Relaxed structures from a DFT study of randomly placed Al atoms on W sites in W2N (I41/amd); 6.2 per 100 lattice sites, or 9% of the W sites

They can include metastable forms, forms that only their symmetry keeps from distorting, and reference structures, such as a clean host or a free molecule. Many lattices were held, and may come from another functional. Learned potentials proposed many of the starting structures, and made any amorphous part.

A periodic cell (12 Al, 64 N and 116 W atoms), relaxed in PBEsol with the lattice free:
192
Lattice="-6.3679 -10.61 -3.9232 10.6029 -6.3659 -3.9068 2.1349 -6.3755 11.7751" pbc="T T T"
W 2.12 -14.844 -6.018
W 4.26 -16.965 -5.825
N 4.248 -14.833 -5.835
W 4.258 -12.742 -5.689
W 2.101 -12.726 -4.058
Al 6.385 -8.482 -4.081
W -2.111 -12.736 -4.035
N 6.324 -14.881 -3.894
N 2.095 -14.85 -3.916
W 6.376 -12.735 -3.913
N -2.117 -10.639 -3.894
N 2.11 -10.607 -3.911
N 6.364 -10.616 -3.898
W -4.226 -10.673 -3.789
W -0.009 -10.706 -3.802
W 4.225 -10.667 -3.785
W 8.485 -10.677 -3.767
W 4.224 -14.874 -3.734
W -0.019 -14.842 -3.726
W -0.027 -8.465 -2.167
W 4.229 -16.974 -2.06
W -0.003 -12.754 -2.064
W -4.25 -12.695 -2.08
W 4.226 -12.743 -2.08
W 8.484 -12.729 -2.057
W -4.219 -8.472 -2.123
N -2.121 -8.489 -2.063
W 4.273 -8.499 -2.136
N 6.356 -8.499 -2.074
W 8.45 -8.53 -2.095
W 4.247 -4.211 -2.063
N 2.117 -17.003 -1.987
N 2.115 -12.738 -1.972
N 6.338 -16.979 -1.901
N -2.131 -12.736 -1.949
N 2.108 -8.49 -1.901
W 6.337 -6.348 -1.857
N 2.11 -4.266 -1.897
N 6.372 -4.247 -1.905
W 2.113 -14.88 -1.807
W 6.39 -14.842 -1.757
N 6.346 -12.74 -1.799
W -2.161 -10.603 -1.811
W 2.104 -10.583 -1.807
W 6.35 -10.642 -1.799
W -2.093 -6.375 -1.79
W 2.076 -6.378 -1.8
W 4.258 -6.382 -0.171
W 8.491 -6.368 -0.159
W 4.275 -19.098 -0.135
Al 0.022 -14.834 -0.116
W -4.258 -10.614 -0.096
Al -0.04 -10.608 -0.131
W 4.168 -10.61 -0.101
W -0.039 -6.388 -0.102
W 0.039 -2.1 -0.139
N 4.255 -16.975 0.019
W 4.178 -14.844 -0.047
N -4.258 -12.747 0.015
N 4.233 -12.726 -0.009
N 8.507 -12.733 0.011
W 8.487 -10.626 -0.009
N -0.007 -8.498 -0.018
N 4.229 -8.491 -0.033
N 8.492 -8.465 0.034
W 6.389 -8.45 0.039
N 4.233 -4.273 0.048
N 0.012 -4.233 0.033
W 2.123 -16.97 0.124
N -0.016 -12.703 0.055
W 2.114 -12.712 0.133
W -2.145 -8.453 0.067
W 6.384 -17.037 0.198
W -2.129 -12.659 0.15
Al 6.372 -12.733 0.196
W 2.112 -8.516 0.189
W 10.589 -8.421 0.153
W 2.133 -4.22 0.221
Al 2.132 -19.063 1.84
W -2.137 -14.893 1.798
W 2.095 -10.629 1.841
W 10.635 -10.589 1.846
Al 2.127 -6.391 1.811
W 6.359 -6.386 1.844
W 6.372 -19.176 1.898
N -0.028 -14.859 1.887
W 2.09 -14.829 1.855
W 6.366 -14.843 1.852
W -2.12 -10.558 1.911
N -0.005 -10.604 1.906
W 6.359 -10.591 1.851
N 4.24 -6.371 1.933
N 4.225 -19.112 1.969
N 8.491 -14.893 2.011
N 4.242 -10.627 1.979
N -0.02 -6.365 2.013
N -0.007 -2.139 1.963
W -0.059 -16.984 2.099
W 4.292 -16.979 2.102
N 4.222 -14.875 2.055
W 4.259 -12.757 2.093
W -4.278 -12.738 2.084
W 0.011 -12.723 2.101
W 8.474 -12.736 2.138
N 8.485 -10.623 2.107
W -0.044 -8.485 2.079
W 4.311 -8.51 2.068
W -0.09 -4.247 2.129
W 8.478 -8.537 2.153
W 4.319 -4.24 2.176
W 10.617 -12.734 3.703
Al 2.121 -4.267 3.73
W 6.335 -21.274 3.836
N 2.126 -19.068 3.838
W 2.11 -16.98 3.757
W 6.387 -16.973 3.771
W -2.143 -12.737 3.765
W 2.144 -12.733 3.776
W 6.334 -12.739 3.804
W -2.084 -8.473 3.844
W 2.155 -8.466 3.809
W 6.305 -8.506 3.786
N 2.139 -6.324 3.791
W -4.231 -14.83 3.942
N -2.093 -14.842 3.922
N 2.134 -10.62 3.93
N 6.39 -10.633 3.949
N 10.594 -10.608 3.942
W 4.279 -19.095 4.047
N 6.381 -19.097 4.001
W 0.015 -14.89 4.008
N 6.377 -14.862 3.969
N 2.159 -14.842 3.974
W -0.001 -10.658 4.049
N -2.118 -10.619 4.031
W 4.262 -6.469 4.013
N 6.384 -6.404 3.954
W 4.25 -14.832 4.144
W 8.499 -14.839 4.083
Al 8.504 -10.671 4.086
W 4.259 -10.616 4.059
W 0.011 -6.417 4.095
W 8.523 -12.766 5.722
N 2.127 -4.246 5.736
W 0.016 -16.998 5.762
W 4.275 -16.963 5.763
W 8.507 -16.962 5.762
N -2.118 -12.767 5.823
W -0.013 -12.806 5.804
W 4.249 -12.699 5.796
Al 0.006 -8.516 5.752
W 4.274 -8.534 5.796
W 2.119 -19.119 5.94
N -2.103 -17.003 5.904
N 2.157 -16.963 5.866
N 6.396 -16.98 5.88
N 2.126 -12.729 5.861
N 6.391 -12.735 5.898
N 10.641 -12.727 5.866
N 2.16 -8.499 5.949
N 6.426 -8.503 5.896
W 2.187 -6.409 5.902
W -2.092 -14.869 6.032
W 10.601 -14.859 5.992
Al -2.09 -10.589 6.032
W 2.194 -10.582 6.017
W 2.125 -14.861 6.084
W 6.382 -14.853 6.08
W 6.313 -10.617 6.074
W 10.677 -10.631 6.065
Al -0.013 -14.883 7.703
W 0.048 -10.615 7.671
W 8.541 -10.585 7.745
W 4.267 -6.361 7.717
W 4.256 -14.852 7.779
N 8.498 -12.714 7.838
W 4.249 -10.619 7.773
N 0.006 -8.474 7.774
W -2.098 -12.664 7.933
N 0.009 -12.711 7.916
N 4.252 -12.729 7.883
N 4.222 -8.469 7.887
W 2.107 -12.705 7.962
W 6.374 -12.7 7.997
W 10.612 -12.721 7.966
W 2.108 -8.514 8.039
W 6.364 -8.44 7.976
Al 2.123 -6.339 9.634
W 2.104 -10.631 9.714
N 0.006 -10.644 9.804
W 4.305 -8.514 9.974
N 2.149 -6.384 11.657

A periodic cell (12 Al, 64 N and 116 W atoms), relaxed in PBEsol with the lattice free:
192
Lattice="-8.4874 -4.2538 7.8443 -8.4844 4.251 -7.8424 -0.0012 -12.7401 -7.834" pbc="T T T"
N -8.473 -6.376 -13.666
W -8.474 -8.479 -13.635
W -6.39 -8.492 -11.851
W -10.587 -8.505 -11.832
N -6.369 -10.608 -11.743
N -10.593 -6.357 -11.654
W -4.25 -10.596 -11.645
W -12.728 -10.52 -11.594
W -8.486 -10.533 -11.616
W -8.486 -2.096 -11.641
W -8.487 -6.365 -11.53
W -4.241 -8.456 -9.964
W -8.464 -4.205 -9.958
N -6.346 -4.235 -9.882
W -8.486 0.003 -9.945
W -12.745 -8.493 -9.831
W -8.492 -8.49 -9.798
N -10.594 -4.251 -9.823
W -10.611 -10.579 -9.692
W -6.379 -10.611 -9.652
N -10.61 -8.465 -9.734
N -6.344 -8.49 -9.747
W -6.333 -6.383 -9.674
Al -10.563 -6.382 -9.642
W -12.711 -10.617 -7.954
W -4.247 -10.626 -7.991
W -4.26 -6.368 -7.956
Al -8.481 -2.113 -8.011
W -8.512 2.144 -7.964
W -8.498 -10.642 -7.911
N -4.247 -8.508 -7.881
Al -12.745 -6.357 -7.932
W -8.459 -6.355 -7.887
W -6.378 -4.291 -7.753
N -8.481 -4.246 -7.845
N -8.498 0.033 -7.827
W -14.84 -12.785 -7.731
W -6.364 -12.753 -7.68
W -2.125 -12.778 -7.669
W -14.857 -8.555 -7.706
N -12.718 -8.531 -7.712
N -8.499 -8.512 -7.67
W -10.594 -4.227 -7.713
W -10.612 0.071 -7.745
W -6.372 0.059 -7.726
W -10.59 -8.575 -7.567
W -6.399 -8.492 -7.638
W -2.097 -8.494 -7.627
W -10.589 -2.165 -6.106
W -14.846 -10.749 -6.007
W -10.622 -10.726 -5.999
W -14.85 -6.279 -6.022
N -12.739 -6.316 -5.96
W -10.629 -6.281 -5.998
W -6.383 -6.313 -5.977
W -2.124 -6.348 -5.973
N -8.509 -2.122 -6.029
W -6.393 -2.097 -6.02
W -6.357 2.102 -6.004
W -10.604 2.151 -6.027
N -12.738 -10.67 -5.89
W -6.36 -10.665 -5.945
W -2.129 -10.677 -5.914
N -4.249 -10.615 -5.883
N -4.259 -6.374 -5.869
N -12.721 -2.094 -5.858
N -8.481 2.098 -5.867
W -8.517 -12.731 -5.788
W -4.229 -12.728 -5.773
N -8.498 -10.606 -5.829
W -4.221 -8.495 -5.788
Al -12.751 -8.429 -5.754
N -8.502 -6.409 -5.773
W -8.506 -4.274 -5.764
W -12.705 -4.236 -5.767
W -4.305 -4.235 -5.777
N -4.294 -2.137 -5.758
W -12.715 -12.76 -5.748
Al -8.466 -8.478 -5.651
W -8.445 0.001 -5.744
W -14.838 -8.472 -4.169
W -6.376 -12.746 -4.084
W -10.683 -8.505 -4.128
W -2.146 -8.495 -4.057
W -14.823 -4.237 -4.077
W -6.404 -4.243 -4.054
W -2.028 -4.238 -4.125
Al -10.612 -0.016 -4.122
W -10.578 -12.788 -3.993
W -6.286 -8.51 -4.013
W -10.676 -4.218 -3.977
N -10.621 -2.097 -3.973
W -6.347 -0.015 -4.035
N -6.358 -14.864 -3.885
N -14.851 -10.584 -3.914
N -10.589 -10.63 -3.901
N -14.877 -6.361 -3.864
N -10.618 -6.386 -3.895
N -6.346 -6.369 -3.895
N -2.116 -6.365 -3.878
W -8.472 -2.156 -3.913
N -14.826 -2.122 -3.943
N -6.355 -2.127 -3.931
N -10.607 2.118 -3.93
W -8.48 -14.872 -3.794
W -12.727 -10.601 -3.801
N -6.349 -10.64 -3.826
W -4.225 -10.584 -3.761
W -12.729 -6.35 -3.835
W -4.234 -6.438 -3.784
Al -8.511 -6.331 -3.754
W -12.717 -2.19 -3.771
Al -4.221 -2.153 -3.779
W -8.47 -10.682 -3.731
W -8.5 -8.516 -2.185
W -8.521 0.01 -2.173
W -12.733 -8.503 -2.148
W -4.241 -8.434 -2.117
W -12.737 -4.281 -2.075
W -4.239 -4.269 -2.116
W -8.49 -4.206 -2.104
W -12.692 0.008 -2.125
N -10.601 -0.002 -2.126
W -4.231 0.018 -2.14
W -8.463 -12.734 -1.986
N -6.371 -12.738 -2.002
N -10.609 -8.474 -1.981
N -14.854 -4.274 -1.985
N -2.128 -4.258 -2.01
N -6.37 -4.25 -1.973
N -14.849 0.003 -1.986
W -10.624 -14.858 -1.885
N -10.624 -12.727 -1.886
N -6.368 -8.508 -1.904
N -10.607 -4.251 -1.86
W -10.582 -2.152 -1.869
W -14.864 -2.137 -1.852
W -2.106 -2.11 -1.892
N -6.362 0.001 -1.935
N -2.119 0.02 -1.925
W -6.349 -14.865 -1.788
W -10.63 -10.61 -1.809
W -14.817 -6.376 -1.76
W -6.359 -6.39 -1.763
W -2.146 -6.38 -1.786
W -10.615 -6.345 -1.755
W -6.368 -2.116 -1.835
W -6.392 -10.62 -1.704
W -8.5 -6.405 -0.151
W -8.418 -2.127 -0.152
W -8.49 -14.877 -0.07
W -8.564 -10.595 -0.118
N -12.745 -8.52 -0.051
N -8.532 -8.501 -0.105
W -4.228 -6.364 -0.111
W -12.777 -2.133 -0.142
W -4.245 -2.119 -0.119
N -8.464 -0.012 -0.064
N -4.231 -8.508 -0.021
W -12.729 -6.387 -0.046
N -8.477 -4.252 -0.02
N -12.737 -4.249 0.014
N -4.232 -4.231 -0.011
N -12.739 -0.019 -0.02
W -10.612 -0.012 -0.016
N -4.238 -0.001 -0.041
N -8.486 -12.734 0.132
Al -6.325 -8.467 0.117
Al -10.607 -4.236 0.142
W -6.357 -4.22 0.106
W -10.624 -8.491 0.152
W -10.611 -2.102 1.743
W -6.376 -6.33 1.804
W -6.371 -2.148 1.847
N -8.497 -10.602 1.944
Al -10.638 -6.409 1.859
N -8.508 -2.129 1.95
W -8.422 -8.484 2.01
N -8.501 -6.343 1.963
N -12.713 -2.168 1.95
N -4.241 -2.123 1.985
Al -8.504 -12.754 2.142
W -8.44 -4.249 2.098
W -4.296 -4.242 2.091
W -12.777 -4.292 2.156
N -10.572 -6.396 3.84
W -10.556 -4.28 3.789
W -6.414 -4.265 3.765
N -10.604 -2.155 3.836
W -8.486 -6.412 4.037
W -8.484 -4.265 5.712
N -8.505 -4.231 7.788

A periodic cell (12 Al, 64 N and 116 W atoms), relaxed in PBEsol with the lattice free:
192
Lattice="-6.3714 -10.6184 -3.9377 12.7346 -4.241 -0.004 -2.1233 -6.3528 11.7627" pbc="T T T"
W -0.01 -12.787 -2.125
W 4.224 -12.728 -2.1
W -4.243 -8.519 -2.061
Al 0.02 -8.48 -2.14
W 4.254 -8.526 -2.116
N 2.105 -12.732 -1.967
N 6.329 -12.721 -1.954
W 2.198 -10.589 -1.962
N -2.134 -12.735 -1.925
N -2.129 -8.498 -1.947
N 2.147 -8.484 -1.937
W 6.361 -14.839 -1.831
W -2.207 -10.626 -1.818
W 6.332 -10.609 -1.798
W -2.142 -6.37 -1.836
Al 0.008 -10.651 -0.195
W -0.037 -6.392 -0.199
Al 0.006 -14.806 -0.126
W 4.24 -14.839 -0.109
W -4.312 -10.626 -0.092
W 4.242 -10.608 -0.129
W 8.509 -10.618 -0.142
N 0.01 -8.546 -0.135
W 4.194 -6.366 -0.142
W 8.521 -6.365 -0.131
W 0.009 -2.13 -0.139
W 4.179 -2.143 -0.088
N -4.236 -12.741 0.024
N 0.012 -12.709 0.001
N 4.266 -12.705 -0.011
N -4.215 -8.507 0.041
N 4.234 -8.485 -0.02
N 8.486 -8.497 0.007
N 0 -4.261 0.006
N 4.213 -4.254 -0.033
N 8.483 -4.25 -0.001
N 0.015 -0.023 0.006
W -6.367 -12.671 0.11
W 6.389 -12.723 0.147
W 6.377 -8.456 0.106
W -2.103 -8.4 0.122
W 2.115 -8.443 0.141
W -2.127 -4.257 0.126
W 10.593 -4.249 0.143
W -2.104 -12.703 0.187
W 2.121 -12.697 0.157
W 2.117 -4.187 0.202
Al 6.369 -4.249 0.182
W -2.107 -14.897 1.771
W 2.087 -14.87 1.762
W -2.078 -10.582 1.796
N 0.004 -10.555 1.803
W 2.078 -10.561 1.82
W 6.361 -10.583 1.825
Al 2.092 -6.355 1.794
W 6.354 -6.418 1.816
W 10.613 -6.355 1.842
W -2.107 -6.34 1.81
N -0.008 -14.884 1.922
W 6.363 -14.824 1.946
N 8.482 -10.599 1.94
N 0.001 -6.314 1.932
N -0.003 -2.097 1.948
W 2.113 -2.109 1.883
N -4.248 -14.831 1.956
N 4.213 -14.848 2.001
Al 0.003 -12.76 2.035
N -4.229 -10.599 1.995
N 4.233 -10.614 1.963
W -0.002 -8.463 1.995
N 4.255 -6.369 1.969
N 8.489 -6.348 1.955
W 4.224 -16.94 2.092
W -4.228 -12.732 2.098
W 4.251 -12.738 2.081
W -4.26 -8.499 2.138
W 4.296 -8.493 2.083
W 8.459 -8.472 2.109
W 4.268 -4.253 2.095
W -0.047 -4.224 2.123
W 8.535 -4.216 2.122
W -2.136 -12.723 3.726
W 2.091 -12.721 3.701
W 2.128 -16.967 3.769
W -6.373 -12.728 3.794
W 6.361 -12.715 3.821
Al -2.092 -8.466 3.756
W 2.116 -8.457 3.785
W 6.342 -8.473 3.844
Al 10.591 -8.494 3.777
N 2.123 -6.362 3.797
W 2.136 -4.26 3.792
N -2.122 -14.856 3.881
N -6.348 -14.848 3.899
N 2.132 -14.843 3.864
N -2.132 -10.611 3.919
W -0.006 -10.608 3.927
N 2.137 -10.607 3.917
N 6.357 -10.614 3.917
N -2.132 -6.367 3.937
N 6.366 -6.365 3.931
W -4.252 -14.881 4.045
W 8.485 -10.605 4.035
W -0.01 -6.367 4.023
W 4.253 -6.399 4.038
W 8.477 -6.33 4.046
N 10.613 -6.33 3.954
W -0.003 -14.871 4.071
W 4.275 -14.883 4.115
N 6.372 -14.848 4.052
W -4.253 -10.651 4.098
W 4.243 -10.583 4.057
Al -0.016 -16.964 5.683
Al 0.025 -12.716 5.673
Al 4.213 -12.706 5.728
W 8.509 -12.672 5.742
W -0.012 -8.523 5.707
W 8.504 -8.481 5.718
W -0.031 -4.233 5.719
W -4.253 -16.969 5.763
W 4.248 -17.033 5.785
W -4.222 -12.825 5.753
N 2.123 -12.723 5.844
N -2.107 -8.495 5.769
W 4.227 -8.476 5.76
N 10.598 -8.463 5.776
N -2.143 -16.961 5.893
N 2.128 -16.978 5.873
N -6.346 -12.744 5.86
N -2.095 -12.733 5.854
N 6.362 -12.721 5.904
N 2.118 -8.491 5.89
N 6.349 -8.483 5.945
W 2.146 -6.366 5.913
W 2.218 -19.09 5.971
W -6.337 -14.86 6.004
W 2.139 -14.859 5.975
W -2.212 -14.85 5.991
W -2.113 -10.625 5.991
W 2.11 -10.604 6.013
W 6.419 -10.588 6.02
W -2.135 -6.367 5.985
W 6.351 -6.363 6.02
Al 6.381 -14.817 6.056
W 4.21 -14.85 7.641
W 0.027 -19.078 7.679
W 4.276 -19.118 7.716
N -0.012 -16.974 7.679
W -4.285 -14.865 7.714
W 0.012 -14.857 7.669
N -0.009 -12.744 7.68
W -4.184 -10.605 7.674
W -0.015 -10.636 7.717
W 8.472 -10.592 7.719
W -0.003 -6.354 7.694
W 4.225 -6.357 7.711
N 4.25 -12.752 7.783
N -4.253 -12.727 7.842
W 4.237 -10.619 7.787
N 0.02 -8.47 7.819
N 8.469 -8.475 7.816
N -4.232 -16.982 7.853
W 2.113 -16.968 7.946
N 4.227 -16.988 7.883
W -2.123 -12.683 7.942
W 2.125 -12.734 7.916
N 8.477 -12.731 7.851
W -2.117 -8.495 7.882
N 4.247 -8.473 7.851
W 10.63 -8.472 7.886
W -6.363 -16.986 7.961
W -2.128 -17.01 7.984
W 6.348 -17.002 7.957
W 6.364 -12.69 7.982
W 2.121 -8.453 7.987
W 6.358 -8.497 8.042
W 6.358 -14.835 9.667
W 6.352 -10.661 9.681
W -2.138 -10.588 9.661
W 2.116 -10.606 9.654
W -2.119 -6.353 9.663
N 4.252 -14.845 9.76
W 0.029 -12.721 9.797
N -4.239 -10.591 9.78
N -0.003 -10.603 9.847
N 8.475 -10.59 9.808
N -0.021 -6.381 9.796
W 4.236 -12.685 9.908
W 8.484 -12.706 9.937
N 4.227 -10.577 9.917
W -0.019 -8.51 9.927
W 4.188 -8.477 9.969
